Relaxed structures: F-43m YNiSb(110) on I-42d CuGaS2(110)

3 cells of YNiSb(110) on 2 of CuGaS2(110), with [1-1-2] along [1-10]; the film is strained by −2.9% and −4.3% in the plane and +2.6% along its normal. The learned potential PET-MAD placed the film on the substrate, for up to three pairs of terminations. DFT then relaxed up to 6 Å on each side of the interface, with the rest of the substrate held and the rest of the film rigid, and the same atoms of each slab alone.

The interface (24 Cu, 24 Ga, 30 Ni, 48 S, 30 Sb and 30 Y atoms), relaxed in r2SCAN+rVV10:
186
Lattice="4.3727 6.0972 0 -8.5019 6.0972 0 0 0 57.6" pbc="T T F"
S -3.189 2.337 6.835
S -5.254 8.434 6.835
S -7.486 5.406 7.159
S -1.048 5.406 7.159
Cu -1.369 3.237 7.688
Ga -5.573 6.471 7.68
Ga 0.864 6.471 7.68
Cu -3.434 9.334 7.688
Cu -6.149 8.968 8.856
Cu 0.289 8.968 8.856
S -4.242 5.25 9.034
S 2.195 5.25 9.034
Ga -2.126 6.092 9.032
Ga 4.312 6.092 9.032
S 0.088 2.283 9.067
S -1.976 8.38 9.067
S -3.174 2.287 10.901
Ga -1.013 3.061 10.911
S -7.455 5.346 10.918
S -1.018 5.346 10.918
Cu -5.294 6.093 10.896
Cu 1.143 6.093 10.896
S -5.239 8.384 10.901
Ga -3.078 9.158 10.911
Cu 0 0 12.787
S 0.029 2.285 12.789
Ga -4.251 3.049 12.787
Ga 2.186 3.049 12.787
S -4.22 5.337 12.785
S 2.218 5.337 12.785
Cu -2.065 6.097 12.787
S -2.035 8.382 12.789
S -3.187 2.288 14.664
Cu -1.032 3.049 14.663
S -1.003 5.334 14.661
Ga -5.283 6.097 14.663
Ga 1.154 6.097 14.663
S -5.252 8.385 14.664
Cu -3.097 9.146 14.663
S -3.067 11.431 14.661
Ga 0 0 16.538
S 0.031 2.288 16.537
Cu -4.251 3.049 16.538
Cu 2.186 3.049 16.538
S -4.221 5.334 16.54
S 2.216 5.334 16.54
Ga -2.065 6.097 16.538
S -2.033 8.385 16.537
Ga -1.032 3.049 18.414
S -7.438 5.337 18.416
S -1.001 5.337 18.416
Cu -5.283 6.097 18.414
Cu 1.154 6.097 18.414
S -5.254 8.382 18.412
S 1.183 8.382 18.412
Ga -3.097 9.146 18.414
Cu 0 0 20.29
S 0.029 2.285 20.292
Ga -4.251 3.049 20.29
Ga 2.186 3.049 20.29
S -4.22 5.337 20.288
S 2.218 5.337 20.288
Cu -2.065 6.097 20.29
S -2.035 8.382 20.292
S -3.187 2.288 22.168
Cu -1.032 3.049 22.166
S -1.003 5.334 22.164
Ga -5.283 6.097 22.166
Ga 1.154 6.097 22.166
S -5.252 8.385 22.168
Cu -3.097 9.146 22.166
S -3.067 11.431 22.164
Ga -0.034 0.069 23.992
Cu 2.112 3.072 24
S -4.159 5.302 23.971
S -2.009 8.384 23.988
S -0.033 2.341 24.085
S 2.217 5.355 24.084
Ga -1.991 6.104 24.078
Cu 0.151 9.111 24.088
Cu -5.334 6.235 25.676
S -7.436 5.361 25.83
Ga -3.197 9.128 25.773
S -0.821 5.364 25.93
Ga -1.147 3.087 25.986
S 1.112 8.334 25.998
S -5.362 8.512 25.982
Cu 1.384 6.042 26.206
S -3.88 5.379 27.304
Cu 4.159 6.211 27.443
S -2.237 8.593 27.704
Cu -1.789 6.345 27.768
S -0.113 2.304 27.869
Ga -4.272 3.128 27.982
Ga -5.354 7.109 28.003
S 2.316 5.249 28.181
Y -4.627 9.625 29.558
Y -2.027 1.494 29.685
Y -3.491 5.503 29.989
Sb -0.635 6.535 30.157
Ni -5.724 7.142 30.238
Sb -6.357 4.63 30.339
Ni 1.455 5.024 30.257
Ni 0.099 9.026 30.274
Sb 0.915 2.644 30.414
Ni -0.775 1.999 32.277
Sb 2.857 5.554 32.314
Sb -4.291 7.64 32.332
Sb -2.894 3.487 32.358
Ni -2.208 6.056 32.37
Ni -3.554 10.126 32.36
Y -0.043 4.597 32.506
Y -7.141 6.559 32.531
Y -1.38 8.568 32.47
Sb 0.671 2.53 34.737
Ni 1.411 5.063 34.736
Y -3.558 5.567 34.67
Ni -5.715 7.091 34.745
Y 2.209 7.593 34.665
Ni 0.042 9.115 34.729
Y -4.93 9.638 34.679
Sb -2.08 10.633 34.742
Sb -0.712 6.593 34.758
Ni -0.787 2.003 36.998
Sb -2.903 3.533 36.997
Y 0 4.55 36.999
Sb 2.846 5.565 36.997
Ni -2.163 6.068 36.998
Y -7.125 6.582 36.999
Sb -4.279 7.598 36.997
Y -1.376 8.614 36.999
Ni -3.54 10.133 36.998
Sb 0.66 2.517 39.287
Ni 1.399 5.052 39.288
Y -3.562 5.566 39.289
Sb -0.717 6.581 39.287
Ni -5.726 7.084 39.288
Y 2.187 7.598 39.289
Ni 0.023 9.117 39.288
Y -4.939 9.63 39.289
Sb -2.093 10.646 39.287
Ni -0.787 2.003 41.578
Sb -2.903 3.533 41.577
Y 0 4.55 41.579
Sb 2.846 5.565 41.577
Ni -2.163 6.068 41.578
Y -7.125 6.582 41.579
Sb -4.279 7.598 41.577
Y -1.376 8.614 41.579
Ni -3.54 10.133 41.578
Sb 0.66 2.517 43.867
Ni 1.399 5.052 43.869
Y -3.562 5.566 43.869
Sb -0.717 6.581 43.867
Ni -5.726 7.084 43.869
Y 2.187 7.598 43.869
Ni 0.023 9.117 43.869
Y -4.939 9.63 43.869
Sb -2.093 10.646 43.867
Ni -0.787 2.003 46.159
Sb -2.903 3.533 46.157
Y 0 4.55 46.159
Sb 2.846 5.565 46.157
Ni -2.163 6.068 46.159
Y -7.125 6.582 46.159
Sb -4.279 7.598 46.157
Y -1.376 8.614 46.159
Ni -3.54 10.133 46.159
Ni 1.38 5.042 48.442
Y -3.566 5.561 48.433
Ni -5.746 7.075 48.442
Y 2.183 7.593 48.433
Ni 0.003 9.107 48.442
Y -4.943 9.626 48.433
Sb 0.67 2.521 48.455
Sb -0.706 6.586 48.455
Sb -2.083 10.65 48.455
Ni -0.835 1.983 50.544
Ni -2.211 6.048 50.544
Ni -3.587 10.113 50.544
Sb -2.858 3.554 50.813
Y 0.04 4.563 50.763
Sb 2.891 5.586 50.813
Y -7.085 6.595 50.763
Sb -4.235 7.619 50.813
Y -1.336 8.628 50.763

The strained slab of F-43m YNiSb(110) alone (30 Ni, 30 Sb and 30 Y atoms), relaxed in r2SCAN+rVV10:
90
Lattice="4.3727 6.0972 0 -8.5019 6.0972 0 0 0 34.56" pbc="T T F"
Sb 0.694 2.562 6.869
Sb -0.683 6.627 6.869
Sb -2.059 10.692 6.869
Y -3.532 5.598 6.963
Y 2.217 7.631 6.963
Y -4.909 9.663 6.963
Ni 1.39 5.073 7.188
Ni -5.736 7.106 7.188
Ni 0.014 9.138 7.188
Sb -2.863 3.568 9.243
Sb 2.886 5.601 9.243
Sb -4.24 7.633 9.243
Ni -0.816 2.013 9.265
Y 0.025 4.577 9.262
Ni -2.192 6.077 9.265
Y -7.1 6.609 9.262
Y -1.351 8.642 9.262
Ni -3.569 10.142 9.265
Y -3.548 5.593 11.544
Y 2.201 7.625 11.544
Y -4.924 9.658 11.544
Sb 0.675 2.544 11.554
Ni 1.42 5.082 11.562
Sb -0.702 6.609 11.554
Ni -5.706 7.114 11.562
Ni 0.044 9.147 11.562
Sb -2.078 10.673 11.554
Ni -0.767 2.033 13.837
Sb -2.883 3.562 13.836
Y 0.021 4.579 13.837
Sb 2.866 5.595 13.836
Ni -2.143 6.098 13.837
Y -7.105 6.611 13.837
Sb -4.259 7.627 13.836
Y -1.356 8.644 13.837
Ni -3.519 10.162 13.837
Sb 0.68 2.546 16.126
Ni 1.42 5.081 16.127
Y -3.542 5.595 16.128
Sb -0.696 6.611 16.126
Ni -5.706 7.114 16.127
Y 2.207 7.627 16.128
Ni 0.043 9.146 16.127
Y -4.919 9.66 16.128
Sb -2.073 10.676 16.126
Ni -0.767 2.033 18.417
Sb -2.883 3.562 18.416
Y 0.021 4.579 18.418
Sb 2.866 5.595 18.416
Ni -2.143 6.098 18.417
Y -7.105 6.611 18.418
Sb -4.259 7.627 18.416
Y -1.356 8.644 18.418
Ni -3.519 10.162 18.417
Sb 0.68 2.546 20.706
Ni 1.42 5.081 20.707
Y -3.542 5.595 20.708
Sb -0.696 6.611 20.706
Ni -5.706 7.114 20.707
Y 2.207 7.627 20.708
Ni 0.043 9.146 20.707
Y -4.919 9.66 20.708
Sb -2.073 10.676 20.706
Ni -0.767 2.033 22.997
Sb -2.883 3.562 22.996
Y 0.021 4.579 22.998
Sb 2.866 5.595 22.996
Ni -2.143 6.098 22.997
Y -7.105 6.611 22.998
Sb -4.259 7.627 22.996
Y -1.356 8.644 22.998
Ni -3.519 10.162 22.997
Sb 0.69 2.55 25.293
Ni 1.4 5.072 25.281
Y -3.546 5.59 25.272
Sb -0.686 6.615 25.293
Ni -5.726 7.104 25.281
Y 2.203 7.623 25.272
Ni 0.024 9.136 25.281
Y -4.922 9.655 25.272
Sb -2.063 10.68 25.293
Ni -0.814 2.012 27.383
Ni -2.191 6.077 27.383
Ni -3.567 10.142 27.383
Y 0.061 4.592 27.602
Y -7.065 6.625 27.602
Y -1.316 8.657 27.602
Sb -2.838 3.583 27.652
Sb 2.911 5.615 27.652
Sb -4.214 7.648 27.652
